Relaxed structures from a DFT study of a Si dangling bond (backed by three O) near the interface of nitrided SiO2 on Si(001)

They can include metastable forms and reference structures, such as a clean host or a free molecule. Learned potentials proposed many of the starting structures, and made any amorphous part.

A periodic cell (H4N9O79Si169, net moment 1 μB), relaxed in r2SCAN:
261
Lattice="12.1738 0 0 0 12.1738 0 0.1774 0.0424 29.7856" pbc="T T T"
O 0.747 5.768 0.125
O 4.859 9.845 0.16
O 7.216 2.591 0.304
Si 10.699 11.721 0.336
Si 1.616 0.29 0.37
Si 4.033 5.381 0.55
Si 8.766 3.047 0.554
O 1.287 3.41 0.641
Si 10.758 7.872 0.574
Si 6.356 10.363 0.606
Si 5.782 1.913 0.663
Si 8.482 6.996 0.724
Si 3.412 9.28 0.717
Si 0.071 6.341 1.549
Si 9.793 1.259 1.734
Si 1.411 2.209 1.749
Si 10.945 9.867 1.796
Si 4.854 3.663 1.9
Si 8.608 4.964 1.88
Si 3.753 7.291 1.869
Si 7.344 8.643 1.902
Si 6.102 0.035 1.999
Si 2.421 10.936 1.967
Si 11.643 1.842 3.102
Si 10.557 5.441 3.085
Si 1.835 6.755 3.118
Si 8.026 0.615 3.215
Si 6.737 4.322 3.195
Si 5.553 7.918 3.24
Si 9.167 9.282 3.238
Si 0.593 10.299 3.24
Si 3.079 2.97 3.251
Si 4.241 11.642 3.3
Si 9.854 7.326 4.443
Si 0.033 0.023 4.527
Si 7.377 2.473 4.532
Si 11.052 3.65 4.52
Si 2.427 4.884 4.483
Si 6.145 6.105 4.598
Si 1.25 8.505 4.584
Si 4.897 9.759 4.569
Si 3.699 1.246 4.689
Si 8.579 11.024 4.655
Si 5.573 1.86 5.949
Si 9.205 3.079 5.889
Si 0.659 4.278 5.911
Si 4.267 5.488 5.88
Si 8.024 6.721 5.867
Si 11.6 7.917 5.918
Si 3.084 9.133 5.927
Si 6.723 10.377 5.938
Si 1.834 0.619 5.952
Si 10.428 11.611 5.959
Si 6.139 0.021 7.306
Si 9.802 1.267 7.286
Si 1.258 2.468 7.291
Si 4.914 3.69 7.276
Si 8.598 4.908 7.262
Si 0.044 6.101 7.278
Si 3.689 7.301 7.277
Si 7.373 8.532 7.255
Si 11.017 9.751 7.286
Si 2.47 10.956 7.287
Si 7.982 0.627 8.637
Si 3.091 3.069 8.645
Si 6.75 4.313 8.622
Si 10.405 5.514 8.648
Si 1.868 6.706 8.65
Si 5.535 7.913 8.618
Si 9.181 9.149 8.637
Si 4.298 11.579 8.641
Si 11.616 1.868 8.657
Si 0.666 10.336 8.659
Si 3.682 1.231 9.989
Si 7.365 2.468 9.962
Si 11.027 3.703 10.006
Si 2.503 4.9 10.026
Si 6.148 6.122 10.022
Si 9.785 7.333 10.021
Si 1.258 8.513 10.037
Si 4.899 9.734 9.987
Si 8.575 10.969 9.998
Si 12.232 12.186 9.98
Si 5.527 1.853 11.297
Si 9.189 3.093 11.323
Si 6.729 10.345 11.332
Si 10.42 11.569 11.336
Si 1.868 0.604 11.364
Si 0.679 4.286 11.382
Si 4.324 5.542 11.405
Si 7.969 6.721 11.399
Si 11.597 7.931 11.407
Si 3.084 9.127 11.393
Si 9.835 1.26 12.622
Si 6.08 12.184 12.635
Si 1.307 2.442 12.715
Si 4.983 3.675 12.68
Si 8.584 4.872 12.745
Si 7.337 8.553 12.747
Si 2.421 10.94 12.75
Si 12.216 6.093 12.756
Si 3.708 7.358 12.829
Si 10.994 9.777 12.762
Si 7.957 0.66 13.855
Si 11.644 1.815 14.044
Si 3.186 3.054 14.018
Si 4.267 11.559 14.04
Si 6.768 4.251 14.113
Si 10.414 5.417 14.126
Si 1.825 6.733 14.148
Si 9.156 9.183 14.102
Si 5.564 7.979 14.199
Si 0.609 10.356 14.196
Si 8.524 11.133 15.31
Si 3.753 1.228 15.384
Si 7.406 2.36 15.362
Si 2.522 4.84 15.368
Si 9.787 7.288 15.377
Si 12.183 0.05 15.533
Si 11.04 3.568 15.494
Si 6.16 6.047 15.498
Si 1.177 8.524 15.599
Si 4.956 9.884 15.556
Si 5.752 1.284 16.629
Si 1.861 0.917 16.743
Si 9.361 2.412 16.677
Si 0.878 3.869 16.71
Si 4.167 5.819 16.73
Si 7.929 6.971 16.724
Si 6.615 11.225 16.701
Si 10.11 12.176 16.701
Si 3.183 8.891 16.808
Si 11.376 8.07 16.888
H 10.788 9.437 16.947
O 3.704 7.357 17.033
O 7.255 8.49 17.015
O 1.388 2.405 17.285
H 5.579 1.847 17.994
O 0.727 4.893 17.968
O 2.325 12.151 18.01
O 9.014 3.214 18.112
O 4.229 5.166 18.229
N 9.957 11.341 18.252
O 0.411 10.474 18.39
N 7.18 10.8 18.364
Si 7.04 9.095 18.522
N 3.006 9.487 18.451
Si 1.951 10.795 18.824
Si 8.407 6.679 19.021
O 5.565 8.715 19.026
Si 8.469 11.661 19.107
Si 11.189 7.461 19.243
Si 11.194 10.574 19.216
O 8.188 1.089 19.295
O 8.133 8.274 19.418
Si 8.376 2.692 19.513
Si 0.839 5.221 19.546
O 7.141 5.836 19.551
Si 4.071 8.737 19.613
Si 3.806 5.591 19.744
N 9.947 6.197 19.67
O 0.425 6.788 19.735
O 6.901 3.282 19.893
O 3.705 7.194 19.959
O 2.339 4.976 20.089
N 10.961 9.012 20.057
O 11.881 4.334 20.292
O 1.963 11.031 20.422
O 11.335 11.694 20.403
Si 6.542 4.726 20.552
O 8.754 11.148 20.625
Si 10.362 4.79 20.697
O 4.944 4.922 20.689
N 9.392 3.29 20.799
O 4.056 9.63 20.972
Si 10.084 11.665 21.437
Si 2.928 10.588 21.642
Si 10.753 9.004 21.799
O 7.335 4.984 21.946
O 9.832 0.891 22.108
O 10.48 5.34 22.238
Si 9.308 2.395 22.315
O 9.471 8.144 22.287
O 3.484 11.959 22.286
O 10.476 10.481 22.438
O 12.081 8.482 22.567
O 2.193 9.73 22.783
O 7.841 2.232 23.028
O 5.846 0.504 23.087
O 10.369 3.015 23.35
Si 7.047 5.63 23.4
Si 10.972 4.499 23.536
O 5.446 5.552 23.473
Si 4.305 0.325 23.555
O 0.405 4.45 23.619
O 7.472 7.185 23.581
Si 0.969 9.113 23.616
Si 8.787 8.141 23.778
Si 6.987 1.226 23.989
O 2.888 5.235 23.993
O 3.853 1.78 24.147
O 8.399 9.643 24.314
O 7.762 4.734 24.545
O 7.923 0.071 24.573
Si 4.36 5.435 24.632
O 1.448 7.912 24.583
O 0.369 10.267 24.565
Si 1.565 4.646 24.716
O 4.14 11.403 24.738
O 10.339 5.064 24.909
O 10.295 11.455 25.088
O 6.184 1.957 25.236
Si 8.742 10.996 25.16
Si 4.626 2.463 25.431
O 1.87 3.297 25.545
O 4.659 4.085 25.48
O 4.481 6.792 25.504
Si 8.955 4.627 25.642
Si 11.664 10.911 25.742
O 1.101 5.662 25.863
Si 0.885 7.235 25.942
O 5.337 9.389 25.89
Si 4.341 10.657 26.14
O 9.066 3.129 26.246
O 11.48 7.451 26.166
Si 5.231 7.862 26.464
O 0.361 12.041 26.495
O 2.957 10.015 26.712
O 8.368 10.762 26.713
O 6.703 7.348 26.803
N 3.769 2.047 26.891
O 8.671 5.627 26.858
O 11.245 9.874 26.904
Si 2.284 2.933 27.071
O 1.652 7.805 27.232
O 9.189 8.18 27.195
O 4.846 11.748 27.246
Si 10.787 8.387 27.282
O 10.797 1.477 27.477
Si 8.121 7.002 27.471
Si 9.397 2.259 27.582
O 1.15 2.02 27.731
Si 2.835 8.751 27.731
Si 12.245 0.838 27.762
H 7.264 1.346 27.784
O 4.258 7.959 27.761
N 8.23 1.048 27.852
Si 4.206 0.849 28.043
O 2.336 4.244 28.047
Si 8.441 11.55 28.125
O 9.539 3.308 28.829
O 11.302 8.049 28.764
O 9.86 11.329 28.901
O 2.946 0.418 28.969
O 5.346 1.482 29.003
O 7.291 10.852 29.025
O 7.931 6.811 29.051
H 5.118 5.623 29.174
O 2.541 9.2 29.242
N 0.213 0.106 29.347
Si 2.091 4.698 29.602

A periodic cell (H4N9O79Si169, charge +1), relaxed in HSE06:
261
Lattice="12.1738 0 0 0 12.1738 0 0.1774 0.0424 29.7856" pbc="T T T"
O 0.741 5.755 0.145
O 4.869 9.836 0.176
O 7.223 2.581 0.319
Si 1.624 0.3 0.392
Si 10.709 11.735 0.362
Si 8.767 3.045 0.576
Si 4.026 5.38 0.578
Si 10.752 7.87 0.588
Si 6.357 10.361 0.634
Si 5.785 1.915 0.68
O 1.29 3.399 0.658
Si 3.421 9.28 0.737
Si 8.492 7.005 0.754
Si 0.068 6.34 1.562
Si 9.797 1.264 1.759
Si 1.413 2.209 1.776
Si 10.951 9.869 1.803
Si 4.858 3.663 1.919
Si 8.605 4.964 1.894
Si 3.751 7.291 1.891
Si 7.344 8.645 1.925
Si 6.102 0.037 2.017
Si 2.428 10.939 1.979
Si 11.646 1.845 3.123
Si 10.556 5.445 3.093
Si 1.831 6.759 3.132
Si 8.028 0.614 3.23
Si 6.738 4.323 3.211
Si 9.173 9.285 3.248
Si 0.598 10.3 3.249
Si 3.084 2.97 3.268
Si 5.552 7.917 3.258
Si 4.242 11.645 3.317
Si 9.857 7.328 4.449
Si 0.036 0.022 4.538
Si 7.38 2.474 4.543
Si 11.055 3.656 4.531
Si 2.429 4.887 4.492
Si 6.147 6.104 4.612
Si 1.251 8.508 4.595
Si 4.899 9.76 4.581
Si 3.702 1.247 4.705
Si 8.584 11.025 4.667
Si 9.208 3.081 5.897
Si 0.663 4.28 5.919
Si 4.268 5.488 5.888
Si 8.028 6.723 5.873
Si 11.6 7.918 5.924
Si 3.087 9.134 5.935
Si 6.727 10.377 5.945
Si 1.836 0.617 5.962
Si 5.577 1.861 5.959
Si 10.432 11.612 5.968
Si 6.144 0.021 7.311
Si 9.807 1.269 7.289
Si 1.26 2.468 7.296
Si 4.916 3.691 7.281
Si 8.601 4.909 7.266
Si 0.047 6.102 7.281
Si 3.692 7.301 7.282
Si 7.376 8.532 7.259
Si 11.02 9.751 7.291
Si 2.473 10.955 7.292
Si 7.986 0.628 8.638
Si 3.094 3.068 8.647
Si 6.752 4.314 8.623
Si 10.409 5.514 8.649
Si 5.539 7.913 8.619
Si 9.184 9.148 8.638
Si 4.302 11.578 8.642
Si 11.619 1.869 8.659
Si 1.871 6.706 8.651
Si 0.67 10.335 8.66
Si 3.686 1.23 9.988
Si 7.368 2.469 9.959
Si 11.031 3.704 10.005
Si 2.506 4.9 10.024
Si 6.151 6.122 10.02
Si 9.788 7.333 10.018
Si 1.262 8.512 10.035
Si 4.903 9.733 9.985
Si 8.579 10.968 9.995
Si 0.063 12.186 9.977
Si 5.531 1.852 11.293
Si 9.192 3.094 11.317
Si 6.733 10.345 11.325
Si 10.425 11.567 11.328
Si 1.873 0.603 11.36
Si 0.683 4.285 11.378
Si 4.327 5.54 11.4
Si 7.974 6.719 11.394
Si 11.601 7.928 11.4
Si 3.087 9.124 11.387
Si 9.839 1.258 12.61
Si 6.085 12.182 12.627
Si 1.313 2.442 12.708
Si 4.987 3.674 12.672
Si 8.588 4.872 12.739
Si 12.218 6.092 12.75
Si 7.342 8.553 12.736
Si 2.425 10.938 12.74
Si 3.71 7.356 12.82
Si 11 9.775 12.751
Si 7.965 0.658 13.844
Si 11.646 1.813 14.027
Si 3.191 3.053 14.01
Si 4.272 11.555 14.027
Si 6.773 4.246 14.102
Si 10.418 5.414 14.118
Si 1.828 6.731 14.138
Si 9.162 9.183 14.086
Si 5.569 7.977 14.184
Si 0.613 10.354 14.183
Si 7.41 2.353 15.348
Si 8.534 11.129 15.296
Si 3.758 1.222 15.369
Si 2.523 4.84 15.358
Si 9.788 7.291 15.363
Si 12.188 0.051 15.514
Si 11.043 3.561 15.478
Si 6.16 6.045 15.48
Si 4.963 9.878 15.537
Si 1.185 8.525 15.587
Si 5.758 1.27 16.606
Si 1.865 0.916 16.723
Si 9.365 2.404 16.658
Si 0.879 3.858 16.693
Si 4.17 5.823 16.713
Si 7.926 6.973 16.703
Si 6.625 11.215 16.674
Si 10.117 12.18 16.68
Si 3.193 8.89 16.793
Si 11.376 8.082 16.868
O 3.713 7.36 17.023
O 7.246 8.481 17.015
H 10.787 9.449 16.958
O 1.391 2.399 17.267
H 5.587 1.823 17.976
O 0.717 4.873 17.96
O 2.322 12.148 17.993
O 9.022 3.199 18.102
O 4.239 5.174 18.215
N 9.972 11.358 18.249
N 7.195 10.797 18.344
N 3.019 9.49 18.44
O 0.422 10.459 18.393
Si 7.044 9.096 18.511
Si 1.964 10.796 18.808
Si 8.414 6.676 18.992
O 5.579 8.735 19.051
Si 8.473 11.665 19.081
Si 11.194 7.444 19.209
Si 11.199 10.571 19.193
O 8.194 1.087 19.299
O 8.131 8.265 19.416
Si 8.382 2.688 19.497
Si 0.843 5.211 19.528
O 7.164 5.832 19.555
Si 4.073 8.739 19.602
Si 3.809 5.596 19.722
N 9.95 6.195 19.659
O 0.423 6.777 19.716
O 6.91 3.28 19.891
O 3.716 7.196 19.949
N 10.964 8.999 20.044
O 2.344 4.983 20.071
O 11.887 4.334 20.291
O 1.978 11.039 20.406
O 11.347 11.654 20.415
Si 6.54 4.723 20.527
O 8.749 11.149 20.607
Si 10.37 4.786 20.682
O 4.949 4.928 20.672
N 9.392 3.291 20.792
O 4.05 9.617 20.976
Si 10.075 11.666 21.411
Si 2.927 10.588 21.627
Si 10.808 9.03 21.761
O 7.316 4.995 21.945
O 9.849 0.888 22.093
O 10.48 5.338 22.227
Si 9.316 2.389 22.299
O 9.516 8.121 22.31
O 3.481 11.949 22.291
O 10.41 10.46 22.423
O 12.074 8.495 22.588
O 2.178 9.739 22.768
O 7.853 2.205 23.023
O 5.838 0.49 23.075
O 10.357 3.018 23.347
Si 7.016 5.565 23.406
Si 10.954 4.501 23.533
O 5.429 5.615 23.477
Si 8.499 8.344 23.471
Si 4.3 0.307 23.559
O 7.512 7.151 23.643
Si 0.981 9.128 23.628
O 0.381 4.459 23.658
Si 6.974 1.214 23.97
O 2.873 5.247 24.002
O 3.849 1.754 24.16
O 8.437 9.602 24.382
O 7.897 12.195 24.535
O 7.727 4.715 24.559
Si 4.341 5.44 24.64
O 1.455 7.927 24.588
O 0.362 10.275 24.568
Si 1.556 4.657 24.737
O 4.163 11.376 24.734
O 10.274 5.094 24.875
O 10.3 11.451 25.08
O 6.184 1.941 25.217
Si 8.756 11.046 25.215
Si 4.625 2.451 25.431
O 4.679 4.073 25.433
O 4.474 6.782 25.523
O 1.886 3.318 25.562
Si 8.934 4.609 25.656
Si 11.67 10.908 25.76
O 1.107 5.685 25.878
Si 0.885 7.255 25.947
O 5.328 9.377 25.913
O 11.472 7.467 26.127
Si 4.337 10.656 26.156
O 9.082 3.123 26.257
Si 5.206 7.854 26.495
O 0.349 12.031 26.521
O 2.956 10.018 26.723
O 8.374 10.777 26.739
O 6.677 7.338 26.828
N 3.783 2.064 26.9
O 8.622 5.608 26.857
O 11.212 9.863 26.892
Si 2.292 2.941 27.088
O 9.172 8.146 27.071
O 1.615 7.848 27.242
O 4.83 11.76 27.246
Si 10.761 8.372 27.264
O 10.802 1.48 27.482
Si 8.107 6.997 27.473
Si 9.406 2.261 27.607
O 1.154 2.015 27.713
Si 12.247 0.842 27.785
O 4.223 7.947 27.773
Si 2.817 8.766 27.753
N 8.235 1.051 27.861
H 7.273 1.362 27.865
Si 4.21 0.863 28.06
O 2.336 4.238 28.073
Si 8.447 11.563 28.171
O 9.539 3.307 28.848
O 11.218 8.022 28.751
O 9.872 11.341 28.919
O 2.948 0.45 28.985
O 5.358 1.485 29.011
O 7.982 6.857 29.052
O 7.302 10.854 29.052
H 5.103 5.624 29.197
O 2.545 9.212 29.261
N 0.219 0.121 29.365
Si 2.088 4.691 29.631

A periodic cell (H4N9O79Si169, net moment 1 μB), relaxed in HSE06:
261
Lattice="12.1738 0 0 0 12.1738 0 0.1774 0.0424 29.7856" pbc="T T T"
O 0.737 5.752 0.157
O 4.873 9.832 0.183
O 7.216 2.588 0.336
Si 10.703 11.732 0.347
Si 1.615 0.296 0.381
Si 8.763 3.046 0.575
Si 4.021 5.375 0.578
Si 10.76 7.874 0.599
Si 6.364 10.363 0.625
Si 5.781 1.913 0.68
O 1.285 3.399 0.668
Si 8.492 6.991 0.746
Si 3.423 9.274 0.728
Si 0.068 6.338 1.572
Si 9.794 1.26 1.753
Si 1.409 2.202 1.774
Si 10.944 9.874 1.809
Si 4.855 3.66 1.921
Si 8.609 4.96 1.903
Si 3.751 7.288 1.89
Si 7.348 8.64 1.915
Si 6.1 0.034 2.016
Si 2.423 10.933 1.97
Si 11.641 1.84 3.121
Si 10.558 5.441 3.101
Si 1.833 6.756 3.135
Si 8.026 0.613 3.228
Si 6.737 4.32 3.212
Si 9.168 9.283 3.248
Si 0.596 10.299 3.248
Si 3.08 2.966 3.268
Si 5.555 7.915 3.253
Si 4.237 11.64 3.311
Si 0.035 0.019 4.538
Si 7.378 2.471 4.543
Si 11.055 3.65 4.534
Si 2.428 4.883 4.494
Si 9.855 7.327 4.45
Si 6.146 6.104 4.61
Si 1.249 8.507 4.595
Si 4.896 9.758 4.576
Si 3.7 1.242 4.702
Si 8.579 11.023 4.666
Si 9.206 3.078 5.897
Si 0.662 4.277 5.921
Si 4.268 5.487 5.888
Si 8.026 6.721 5.873
Si 11.599 7.917 5.925
Si 3.086 9.132 5.933
Si 6.723 10.376 5.944
Si 1.834 0.616 5.962
Si 5.574 1.857 5.958
Si 10.429 11.609 5.966
Si 6.141 0.019 7.311
Si 9.805 1.266 7.289
Si 1.26 2.466 7.297
Si 4.915 3.688 7.28
Si 8.6 4.907 7.266
Si 0.045 6.1 7.282
Si 3.69 7.3 7.281
Si 7.373 8.531 7.258
Si 11.018 9.75 7.291
Si 2.471 10.953 7.292
Si 7.984 0.626 8.638
Si 3.092 3.067 8.648
Si 6.751 4.312 8.623
Si 10.407 5.513 8.649
Si 5.537 7.912 8.619
Si 9.181 9.147 8.638
Si 4.3 11.577 8.642
Si 11.617 1.867 8.659
Si 1.869 6.705 8.651
Si 0.668 10.333 8.66
Si 3.684 1.229 9.988
Si 7.367 2.467 9.96
Si 11.029 3.703 10.005
Si 2.505 4.899 10.025
Si 6.149 6.12 10.021
Si 9.786 7.331 10.018
Si 1.259 8.51 10.035
Si 4.901 9.732 9.985
Si 8.577 10.967 9.996
Si 0.061 12.184 9.977
Si 5.53 1.851 11.293
Si 9.191 3.093 11.317
Si 6.731 10.343 11.326
Si 10.423 11.565 11.328
Si 1.871 0.601 11.359
Si 0.68 4.285 11.378
Si 4.325 5.54 11.402
Si 7.971 6.718 11.395
Si 11.598 7.928 11.401
Si 3.085 9.123 11.387
Si 9.838 1.257 12.609
Si 6.082 12.181 12.627
Si 1.311 2.441 12.706
Si 4.987 3.673 12.673
Si 8.587 4.871 12.74
Si 7.339 8.552 12.738
Si 2.423 10.937 12.741
Si 12.215 6.092 12.751
Si 3.709 7.356 12.822
Si 10.997 9.774 12.752
Si 7.963 0.657 13.841
Si 11.646 1.811 14.027
Si 3.189 3.051 14.008
Si 4.271 11.553 14.028
Si 6.771 4.247 14.105
Si 10.414 5.416 14.121
Si 1.825 6.734 14.139
Si 9.16 9.18 14.088
Si 5.567 7.977 14.187
Si 0.611 10.351 14.184
Si 7.411 2.352 15.347
Si 8.533 11.13 15.292
Si 3.756 1.221 15.369
Si 2.522 4.839 15.353
Si 9.785 7.291 15.37
Si 12.186 0.049 15.513
Si 11.041 3.559 15.476
Si 6.163 6.048 15.484
Si 4.961 9.88 15.541
Si 1.178 8.524 15.591
Si 5.758 1.27 16.603
Si 1.863 0.912 16.725
Si 9.366 2.4 16.66
Si 0.879 3.86 16.691
Si 4.167 5.823 16.708
Si 7.925 6.974 16.717
Si 6.626 11.216 16.676
Si 10.117 12.175 16.681
Si 3.187 8.893 16.798
Si 11.371 8.084 16.876
H 10.789 9.455 16.926
O 3.707 7.36 17.005
O 7.239 8.484 17.009
O 1.39 2.399 17.259
O 0.722 4.879 17.949
H 5.583 1.83 17.969
O 2.321 12.145 17.99
O 9.026 3.203 18.093
O 4.228 5.171 18.205
N 9.969 11.347 18.233
N 7.194 10.801 18.337
N 3.011 9.489 18.44
O 0.418 10.462 18.389
Si 7.04 9.1 18.511
Si 1.956 10.795 18.815
Si 8.408 6.683 19.011
O 5.568 8.746 19.032
Si 8.479 11.667 19.08
Si 11.183 7.465 19.229
Si 11.195 10.57 19.202
O 8.196 1.093 19.273
O 8.129 8.273 19.402
Si 8.383 2.693 19.494
Si 0.837 5.222 19.521
O 7.154 5.831 19.547
Si 4.071 8.741 19.607
Si 3.809 5.592 19.719
N 9.948 6.201 19.658
O 0.421 6.787 19.701
O 6.909 3.283 19.872
O 3.718 7.193 19.934
N 10.955 9.011 20.047
O 2.339 4.987 20.061
O 11.881 4.34 20.272
O 1.98 11.045 20.409
O 11.341 11.689 20.386
Si 6.544 4.722 20.537
O 8.761 11.156 20.596
Si 10.366 4.793 20.686
O 4.946 4.918 20.658
N 9.391 3.298 20.784
O 4.038 9.615 20.975
Si 10.086 11.672 21.41
Si 2.92 10.584 21.639
Si 10.737 9.015 21.788
O 7.319 4.975 21.94
O 9.838 0.9 22.07
O 10.495 5.331 22.227
Si 9.31 2.396 22.298
O 9.455 8.164 22.282
O 3.484 11.943 22.299
O 10.463 10.493 22.418
O 12.057 8.497 22.568
O 2.166 9.733 22.771
O 7.851 2.218 23.021
O 5.841 0.507 23.083
O 10.373 3.01 23.331
Si 7.04 5.63 23.389
Si 10.974 4.49 23.529
O 5.441 5.553 23.466
Si 4.307 0.313 23.563
O 0.406 4.445 23.635
O 7.465 7.184 23.56
Si 0.945 9.127 23.614
Si 8.768 8.149 23.768
Si 6.984 1.224 23.982
O 2.887 5.248 24.004
O 3.846 1.76 24.162
O 8.381 9.641 24.327
O 7.76 4.743 24.537
O 7.909 0.066 24.576
Si 4.363 5.436 24.631
O 1.412 7.928 24.588
O 0.357 10.286 24.563
Si 1.566 4.656 24.726
O 4.163 11.39 24.745
O 10.329 5.053 24.895
O 10.276 11.444 25.093
O 6.18 1.958 25.223
Si 8.724 10.995 25.171
Si 4.624 2.459 25.431
O 4.658 4.079 25.466
O 4.508 6.784 25.508
O 1.882 3.315 25.561
Si 8.948 4.632 25.638
Si 11.647 10.91 25.746
O 1.107 5.677 25.867
O 5.339 9.386 25.917
Si 0.873 7.245 25.951
O 11.47 7.433 26.199
Si 4.347 10.657 26.156
O 9.06 3.144 26.265
Si 5.232 7.858 26.48
O 0.329 12.04 26.509
O 2.966 10.019 26.727
O 8.358 10.778 26.727
O 8.664 5.639 26.845
O 6.699 7.354 26.848
N 3.778 2.06 26.903
O 11.24 9.861 26.898
Si 2.289 2.938 27.083
O 1.642 7.826 27.232
O 9.185 8.18 27.214
Si 10.781 8.384 27.302
O 4.834 11.758 27.257
O 10.801 1.507 27.496
Si 8.123 7 27.491
Si 9.396 2.276 27.599
O 1.157 2.01 27.72
Si 2.835 8.753 27.738
Si 12.239 0.846 27.772
H 7.272 1.357 27.794
O 4.244 7.943 27.761
N 8.235 1.059 27.866
Si 4.206 0.862 28.056
O 2.329 4.233 28.077
Si 8.445 11.562 28.141
O 11.289 8.064 28.789
O 9.529 3.316 28.852
O 9.866 11.347 28.911
O 2.948 0.441 28.988
O 5.343 1.489 29.02
O 7.96 6.79 29.069
O 7.307 10.866 29.055
H 5.1 5.62 29.201
O 2.557 9.194 29.252
N 0.213 0.12 29.359
Si 2.081 4.687 29.63
